Relaxed structures from a DFT study of randomly placed Si atoms on W sites in WC (P-6m2); 5.9 per 100 lattice sites, or 12% of the W sites

They can include metastable forms, forms that only their symmetry keeps from distorting, and reference structures, such as a clean host or a free molecule. Many lattices were held, and may come from another functional. Learned potentials proposed many of the starting structures, and made any amorphous part.

A periodic cell (102 C, 12 Si and 90 W atoms), relaxed in PBEsol with the lattice free:
204
Lattice="8.6967 -0.0021 -8.451 5.7952 10.0397 5.6338 7.2262 -7.506 8.4273" pbc="T T T"
W 8.695 -0.001 -8.439
W 5.79 0.001 -5.624
W 8.681 -0.013 -5.617
W 10.168 2.496 -5.617
W 11.603 5.01 -5.615
C 10.137 -0.913 -4.255
C 7.228 -0.841 -4.22
C 11.566 1.65 -4.193
C 8.701 1.664 -4.212
C 10.144 4.177 -4.229
W 13.031 -2.526 -2.812
W 2.894 0.002 -2.805
W 5.795 0.007 -2.8
W 8.708 -0.018 -2.822
Si 11.757 0.211 -2.811
W 7.254 2.503 -2.788
W 10.146 2.512 -2.819
W 13.058 2.516 -2.837
W 8.694 5.009 -2.794
W 11.585 5.024 -2.813
W 13.036 7.521 -2.806
Si 9.89 -2.383 -2.713
C 8.716 1.646 -1.454
C 8.688 -3.328 -1.401
C 11.617 -3.344 -1.41
C 14.475 -3.316 -1.439
C 4.333 -0.815 -1.423
C 7.232 -0.83 -1.409
C 10.095 -0.835 -1.367
C 13.042 -0.848 -1.423
C 5.798 1.675 -1.403
C 11.595 1.677 -1.402
C 14.475 1.679 -1.433
C 7.252 4.188 -1.427
C 10.135 4.183 -1.382
C 13.025 4.189 -1.39
C 11.576 6.686 -1.403
C 14.48 6.708 -1.38
C 13.033 9.206 -1.395
W 11.577 -5.001 -0.021
W 14.476 -5.005 -0.016
W 7.238 -2.498 -0.003
W 10.137 -2.498 -0.027
W 13.035 -2.502 -0.019
W 15.932 -2.493 -0.018
W 2.878 -0.006 0.024
W 5.786 0.009 0.024
W 8.679 0.004 -0.012
W 11.583 -0.009 -0.042
W 14.479 0.005 -0.021
Si 7.139 2.405 -0.002
W 4.332 2.513 0.035
W 10.138 2.507 -0.022
W 13.023 2.512 -0.017
W 15.93 2.504 -0.025
W 5.818 4.998 0.04
W 8.701 5.011 0.041
W 11.584 5.005 0.024
W 14.462 5.023 -0.025
W 10.134 7.514 0.023
W 13.009 7.533 0.002
Si 15.662 7.658 0.056
C 13.024 -5.837 1.391
C 15.922 -5.832 1.394
C 5.759 -3.317 1.411
C 8.69 -3.33 1.39
C 11.585 -3.334 1.398
C 14.48 -3.333 1.393
C 17.383 -3.327 1.409
C 1.437 -0.846 1.416
C 4.32 -0.837 1.438
C 7.238 -0.816 1.406
C 10.141 -0.835 1.393
C 13.04 -0.831 1.394
C 15.938 -0.824 1.389
C 2.871 1.647 1.388
C 5.791 1.685 1.423
C 8.69 1.672 1.4
C 11.595 1.656 1.352
C 14.477 1.678 1.401
C 17.382 1.684 1.373
C 4.362 4.182 1.415
C 10.145 4.161 1.407
C 13.032 4.174 1.418
C 15.932 4.204 1.403
C 8.704 6.664 1.409
C 11.576 6.672 1.439
C 14.474 6.677 1.358
C 10.137 9.199 1.428
C 7.275 4.234 1.5
Si 10.129 2.341 2.571
W 8.673 -5.004 2.796
W 11.578 -5.002 2.807
W 14.483 -5.005 2.806
W 7.246 -2.476 2.798
W 10.134 -2.505 2.801
W 13.032 -2.498 2.807
W 15.927 -2.496 2.804
Si 4.593 -2.342 2.838
W 5.784 0.024 2.818
W 8.698 0.02 2.803
W 11.587 -0.001 2.802
W 14.487 0.007 2.801
W 17.385 0.009 2.798
W 7.264 2.531 2.808
W 13.037 2.517 2.805
W 15.929 2.52 2.794
W 18.82 2.526 2.786
Si 4.511 2.604 2.805
W 14.503 5.032 2.795
W 17.388 5.052 2.799
W 10.128 7.529 2.835
W 13.016 7.525 2.809
Si 7.152 7.661 2.8
W 2.88 0.018 2.856
W 5.832 5.022 2.853
W 8.758 5.005 2.876
W 11.592 4.999 2.863
C 10.125 -5.832 4.211
C 13.024 -5.835 4.216
C 5.753 -3.331 4.206
C 8.682 -3.333 4.211
C 11.581 -3.338 4.217
C 14.479 -3.333 4.217
C 4.338 -0.857 4.23
C 7.244 -0.819 4.212
C 10.135 -0.829 4.214
C 13.038 -0.827 4.213
C 15.927 -0.827 4.214
C 18.818 -0.814 4.215
C 5.804 1.687 4.242
C 8.702 1.696 4.215
C 11.632 1.66 4.231
C 14.49 1.675 4.211
C 17.373 1.687 4.206
C 20.262 1.699 4.204
C 4.357 4.202 4.246
C 7.31 4.162 4.171
C 13.095 4.178 4.174
C 15.939 4.199 4.197
C 18.809 4.193 4.198
C 5.794 6.698 4.238
C 11.595 6.701 4.192
C 7.23 9.214 4.249
C 8.723 6.67 4.29
C 10.311 4.288 4.61
Si 10.133 2.369 5.372
W 5.772 -4.998 5.606
W 8.672 -5 5.619
W 11.571 -5.007 5.634
W 7.229 -2.491 5.609
W 10.129 -2.502 5.625
W 13.037 -2.496 5.637
W 5.785 0.022 5.609
W 8.679 0.021 5.615
W 11.584 0 5.619
W 14.481 0.017 5.629
W 17.366 0.018 5.623
W 13.046 2.511 5.616
W 15.922 2.522 5.618
W 18.815 2.526 5.616
W 7.213 2.564 5.625
W 14.492 5.045 5.613
Si 11.784 5.209 5.618
W 7.23 7.542 5.6
W 10.129 7.575 5.619
W 8.674 4.998 5.652
Si 5.548 5.079 5.674
C 8.702 6.677 6.834
C 7.219 -5.827 7.026
C 10.115 -5.838 7.034
C 8.683 -3.326 7.025
C 11.583 -3.332 7.049
C 7.229 -0.827 7.025
C 10.131 -0.825 7.023
C 13.033 -0.83 7.048
C 15.925 -0.83 7.045
C 8.655 1.684 7.034
C 11.596 1.687 7.013
C 14.475 1.691 7.031
C 17.365 1.689 7.027
C 13.016 4.196 7.015
C 15.923 4.199 7.028
C 7.255 4.197 7.104
C 9.991 4.357 7.263
C 8.66 6.762 8.314
W 8.674 -4.998 8.444
W 8.681 0.017 8.423
W 11.586 0.017 8.435
W 10.118 2.534 8.379
W 13.021 2.534 8.429
W 15.917 2.528 8.442
W 11.574 5.021 8.404
W 10.133 -2.495 8.45
W 14.477 0.01 8.462
Si 8.65 4.797 8.548
C 10.136 -0.82 9.847
C 13.02 -0.818 9.834
C 11.572 1.698 9.845
C 14.467 1.701 9.82
C 13.027 4.197 9.846
C 10.128 4.193 9.873
W 11.586 0.026 11.26
W 13.014 2.534 11.25

A periodic cell (102 C, 12 Si and 90 W atoms), relaxed in PBEsol with the lattice free:
204
Lattice="-5.8 10.0353 -2.7986 -5.8189 0.0026 11.2426 10.1388 7.5207 5.6001" pbc="T T T"
W -5.791 10.02 -2.782
C -4.333 9.208 -1.375
W -1.428 2.485 0.004
Si -2.79 4.733 0.003
W -1.459 7.514 -0.001
Si -4.128 7.757 -0.002
W -5.803 10.031 0.032
W -1.434 12.55 0.045
W -2.851 10.058 0.075
C 0.007 6.702 1.322
C -1.351 9.164 1.349
C 0.007 1.659 1.431
C -1.423 4.164 1.408
C 1.479 4.155 1.364
C -7.266 9.183 1.408
C -4.347 9.21 1.446
C 1.467 9.193 1.409
C -2.91 11.739 1.421
C 1.455 14.234 1.375
C -2.89 6.752 1.457
C 0.074 11.707 1.499
Si 1.685 12.618 2.662
W -1.449 2.502 2.809
W 1.457 2.504 2.822
Si -0.089 4.902 2.841
W -2.915 5.028 2.775
W 2.893 5.014 2.789
W -4.393 7.483 2.762
W -1.431 7.495 2.79
W 1.436 7.514 2.794
W 4.353 7.532 2.784
W -5.838 10.042 2.824
W 2.908 10.01 2.795
W -0.004 10.052 2.831
W 4.377 12.545 2.803
Si -1.786 12.754 2.767
W 2.907 15.039 2.797
Si -3.195 10.109 2.891
C -1.643 9.197 3.976
C 1.486 9.162 4.12
C -2.906 1.672 4.218
C -0.02 1.677 4.217
C -4.35 4.179 4.216
C -1.469 4.188 4.218
C 1.432 4.194 4.235
C 4.342 4.215 4.191
C -5.828 6.684 4.236
C -2.93 6.687 4.164
C -0.024 6.71 4.246
C 2.897 6.699 4.187
C 5.801 6.674 4.189
C -7.278 9.199 4.237
C -4.413 9.189 4.237
C 4.357 9.186 4.198
C 7.252 9.185 4.209
C -5.838 11.717 4.23
C -2.982 11.719 4.249
C 2.914 11.679 4.222
C 5.786 11.694 4.216
C -1.478 14.214 4.199
C 1.421 14.184 4.193
C 4.312 14.188 4.198
C 2.891 16.71 4.226
C -0.063 11.386 4.476
W -2.912 0.003 5.628
W -4.355 2.51 5.626
W -1.466 2.522 5.63
W 1.406 2.536 5.628
W -5.801 5.027 5.643
W -2.915 5.023 5.608
W -0.02 5.034 5.613
W 2.854 5.046 5.612
W 5.795 5.019 5.586
W -7.275 7.513 5.636
W -4.378 7.53 5.608
W 1.428 7.535 5.594
W 4.35 7.519 5.601
W 7.239 7.511 5.597
W -1.473 7.567 5.571
W -8.719 10.044 5.649
W -5.83 10.041 5.636
W -2.946 10.04 5.581
W 2.911 10.034 5.596
W 5.798 10.012 5.603
W -1.456 12.509 5.569
W 1.429 12.489 5.577
W 4.322 12.545 5.603
W -4.377 12.558 5.637
W -0.02 15.027 5.603
W 2.871 15.028 5.602
Si 0.042 9.963 5.848
C -2.909 1.68 7.046
C -4.332 4.166 6.974
C -1.464 4.197 7.038
C 1.418 4.207 7.028
C -5.815 6.708 6.999
C -2.907 6.708 7.012
C -0.024 6.707 6.997
C 2.88 6.704 7.012
C 5.79 6.677 7
C -7.271 9.206 7.049
C -4.37 9.209 7.011
C -1.469 9.217 7.005
C 1.45 9.2 7.028
C 4.338 9.192 7.007
C 7.243 9.182 7.001
C -5.811 11.722 7.044
C -2.913 11.706 6.999
C 2.889 11.698 6.995
C 5.772 11.698 6.998
C -1.453 14.194 6.98
C 1.422 14.204 7.013
C 4.258 14.172 7.046
C -10.165 9.194 7.055
C -0.002 11.75 7.067
W -4.363 2.519 8.444
Si -5.93 5.037 8.419
W -2.93 5.026 8.43
W 2.879 5.029 8.448
W -7.269 7.524 8.447
W -4.368 7.541 8.421
W 1.436 7.538 8.419
W 4.338 7.525 8.415
W 7.239 7.519 8.412
W -1.468 7.551 8.405
W -5.822 10.049 8.443
W -2.923 10.039 8.407
W 2.89 10.038 8.419
W 5.788 10.028 8.41
W -0.02 10.057 8.416
W -1.462 12.528 8.416
W 1.43 12.542 8.438
W 4.336 12.532 8.419
W -4.354 12.569 8.445
Si -2.862 14.813 8.427
W -0.013 15.046 8.426
W 2.855 15.037 8.423
W -1.472 2.527 8.474
W -0.014 5.028 8.479
W -8.713 10.028 8.468
Si -7.346 12.315 8.502
C -5.81 1.659 9.831
C -2.922 1.666 9.833
C -7.236 4.17 9.846
C -1.504 4.249 9.779
C 1.479 4.154 9.82
C -8.7 6.749 9.803
C -2.923 6.708 9.806
C -0.024 6.73 9.824
C 2.88 6.742 9.79
C 5.78 6.674 9.823
C -4.366 9.211 9.825
C -1.466 9.22 9.817
C 1.439 9.213 9.831
C 4.339 9.199 9.814
C -2.911 11.703 9.822
C -0.024 11.706 9.795
C 2.897 11.706 9.808
C -1.46 14.205 9.85
C 1.424 14.208 9.808
C -0.024 16.718 9.824
C -4.339 4.156 9.881
C -5.81 6.684 9.86
C -7.253 9.214 9.852
C -8.707 11.708 9.901
C -5.816 11.731 9.855
C -4.316 14.161 9.872
W -5.788 5.011 11.244
W -2.933 5.017 11.234
Si -0.363 5.195 11.22
W -4.369 7.519 11.227
W 1.453 7.545 11.223
W 4.329 7.517 11.22
W -1.479 7.557 11.221
W -2.903 10.041 11.231
W 2.88 10.04 11.238
W 0.002 10.056 11.23
W -1.444 12.541 11.233
W -0.022 15.04 11.242
W -2.922 15.056 11.204
W -4.372 2.504 11.255
W -5.795 10.051 11.269
W -4.357 12.541 11.251
Si 1.538 12.537 11.261
C -2.925 6.694 12.641
C -0.016 6.701 12.616
C 2.871 6.723 12.639
C -1.454 9.21 12.63
C 1.436 9.204 12.624
C 4.333 9.194 12.641
C -2.89 11.706 12.616
C -1.465 14.216 12.629
C -1.501 4.183 12.668
C -0.006 11.713 12.667
C 2.872 11.713 12.655
C 1.423 14.223 12.689
W -0.015 5.009 13.986
W 1.433 7.526 14.024
W 4.328 7.512 14.034
W -0.016 10.046 14.038
W 2.887 10.044 14.04
W 1.417 12.56 14.08
W -0.017 15.051 14.081
C 2.876 6.683 15.44

A periodic cell (102 C, 12 Si and 90 W atoms), relaxed in PBEsol with the lattice free:
204
Lattice="-7.248 7.521 5.622 -10.1441 -7.5189 -2.8098 1.4481 -7.5161 11.2355" pbc="T T T"
C -10.15 -5.846 -1.378
C -7.247 -5.819 -1.425
W -10.175 -7.508 -0.001
W -11.596 -4.998 -0.01
W -8.692 -5.018 -0.004
W -5.783 -5.02 -0.026
W -7.225 -2.519 0.003
W -4.333 -2.52 0.003
W -0.012 0.006 0.006
C -8.702 -8.353 1.416
C -10.149 -5.832 1.399
C -7.243 -5.83 1.417
C -8.642 -3.363 1.388
C -14.509 -3.337 1.398
C -11.614 -3.328 1.399
C -5.78 -3.346 1.406
C -2.876 -3.348 1.424
C -7.148 -0.889 1.39
C -4.335 -0.855 1.369
C -1.432 -0.858 1.381
C -10.168 -0.823 1.428
W -8.697 -10.023 2.805
W -10.141 -7.517 2.804
W -7.241 -7.515 2.779
W -11.603 -5.019 2.807
W -8.687 -5.003 2.808
W -5.789 -5.005 2.793
W -13.073 -2.494 2.817
Si -10.406 -2.508 2.816
W -7.231 -2.515 2.806
W -4.326 -2.515 2.807
W -1.45 -2.5 2.811
W -14.497 -0.001 2.837
W -11.638 0.025 2.821
W -5.753 -0.042 2.809
Si -2.862 0.075 2.824
Si -9.067 0.214 2.817
W -4.349 2.501 2.808
Si -7.126 2.715 2.83
C -10.13 -10.849 4.19
C -11.58 -8.353 4.218
C -5.8 -8.351 4.218
C -8.696 -8.346 4.209
C -13.042 -5.851 4.21
C -4.347 -5.856 4.226
C -10.146 -5.836 4.216
C -7.241 -5.847 4.2
C -8.649 -3.362 4.235
C -5.788 -3.35 4.197
C -14.502 -3.348 4.235
C -11.606 -3.342 4.228
C -2.885 -3.299 4.227
C -0.003 -3.322 4.226
C -7.161 -0.882 4.214
C -15.948 -0.838 4.203
C -13.045 -0.847 4.185
C -10.18 -0.831 4.212
C -4.338 -0.84 4.245
C -1.442 -0.836 4.235
C -8.738 1.672 4.226
C -5.784 1.65 4.206
C -2.904 1.681 4.23
C -10.139 4.182 4.184
C -7.253 4.189 4.227
C -11.576 1.655 4.267
W -8.693 -10.027 5.625
W -5.796 -10.008 5.628
W -13.033 -7.525 5.619
W -10.14 -7.505 5.626
W -7.247 -7.512 5.627
W -4.354 -7.513 5.608
W -14.486 -5.011 5.617
W -11.596 -5.006 5.621
W -8.683 -5.006 5.632
W -5.783 -5.026 5.614
W -2.887 -5.015 5.577
W -15.946 -2.521 5.623
W -13.054 -2.496 5.621
W -10.128 -2.501 5.58
W -7.235 -2.515 5.607
W -4.329 -2.506 5.604
W -1.439 -2.5 5.61
Si -14.68 -0.008 5.625
W -11.598 -0.019 5.606
W -8.678 -0.009 5.553
W -5.78 -0.009 5.604
W -2.884 0.006 5.597
W -10.13 2.496 5.624
W -7.259 2.488 5.603
W -4.354 2.5 5.61
W -8.694 5.002 5.634
W -5.811 5.018 5.63
C -8.71 1.611 6.935
C -8.748 -13.341 7.015
C -7.256 -10.853 7.037
C -10.143 -10.757 7.028
C -11.583 -8.348 7.033
C -8.69 -8.34 7.047
C -5.804 -8.339 7.026
C -2.906 -8.339 7.043
C -13.034 -5.85 7.033
C -1.468 -5.862 6.968
C -10.145 -5.837 7.008
C -7.229 -5.849 7.011
C -4.336 -5.835 7.029
C -14.487 -3.34 7.011
C -11.587 -3.337 7.028
C -8.696 -3.322 6.986
C -5.785 -3.348 7.034
C -2.883 -3.342 7.032
C -10.128 -0.834 7.007
C -7.241 -0.822 7.02
C -4.333 -0.839 7.021
C -11.593 1.65 6.987
C -5.793 1.665 7.003
C -7.26 4.16 7.025
C -13.02 -0.855 7.066
Si 0.119 -5 8.298
W -7.264 -12.52 8.441
W -11.576 -10.019 8.434
W -8.704 -10.026 8.447
W -5.802 -10.013 8.431
W -13.033 -7.521 8.436
W -10.135 -7.504 8.448
W -4.345 -7.515 8.428
W -1.446 -7.52 8.425
W -14.492 -5.015 8.435
W -11.586 -5 8.446
Si -8.789 -4.991 8.355
W -5.79 -5.021 8.447
W -2.876 -5.014 8.427
W -13.028 -2.498 8.435
W -10.126 -2.521 8.429
W -7.237 -2.504 8.422
W -4.339 -2.504 8.426
W -1.434 -2.513 8.435
W -11.583 -0.021 8.416
W -8.686 0.021 8.401
W -5.785 -0.014 8.421
Si -10.223 2.344 8.397
Si -7.061 2.442 8.411
Si -10.145 -12.637 8.479
W -7.248 -7.505 8.463
C -8.599 -3.455 9.706
C -7.248 -10.852 9.826
C -4.34 -10.859 9.835
C -2.896 -8.361 9.827
C -11.59 -8.344 9.834
C -5.789 -8.349 9.836
C -13.05 -5.845 9.844
C -4.338 -5.847 9.824
C -14.494 -3.339 9.845
C -11.583 -3.329 9.829
C -5.788 -3.35 9.841
C -2.888 -3.345 9.839
C -10.139 -0.839 9.797
C -7.234 -0.841 9.826
C -4.338 -0.841 9.837
C -8.704 1.654 9.844
C -10.134 -10.818 9.896
C -8.68 -8.34 9.861
C -7.203 -5.891 9.937
C -1.549 -5.916 9.857
C -10.155 -5.841 9.888
C -5.783 1.662 9.853
W -11.595 -10.019 11.243
W -4.327 -7.533 11.249
W -8.681 -4.998 11.234
W -2.889 -5.016 11.247
W -7.257 -2.523 11.225
W -4.354 -2.499 11.246
W -8.697 0.014 11.215
W -5.788 0.007 11.236
W -7.256 2.504 11.211
W -8.684 -10.013 11.294
W -13.053 -7.505 11.252
W -10.142 -7.507 11.261
W -7.215 -7.525 11.32
W -1.442 -7.529 11.252
W -14.502 -5 11.254
W -11.602 -5.019 11.264
W -5.785 -5.03 11.283
Si -10.35 -2.377 11.289
C -14.507 -8.336 12.65
C -4.321 -5.878 12.647
C -13.061 -5.841 12.641
C -10.139 -5.835 12.599
C -7.29 -5.83 12.626
C -1.455 -5.847 12.642
C -5.803 -3.325 12.631
C -2.893 -3.332 12.649
C -7.248 -0.822 12.63
C -5.798 1.676 12.619
C -11.612 -8.346 12.662
C -11.606 -3.333 12.657
C -8.663 -3.342 12.68
C -4.349 -0.821 12.651
W -8.732 -5 14.042
Si -11.775 -4.921 14.039
W -10.127 -2.494 14.037
W -7.259 -2.486 14.041
W -4.343 -2.485 14.05
W -5.812 0.015 14.056
C -7.252 -0.827 15.463
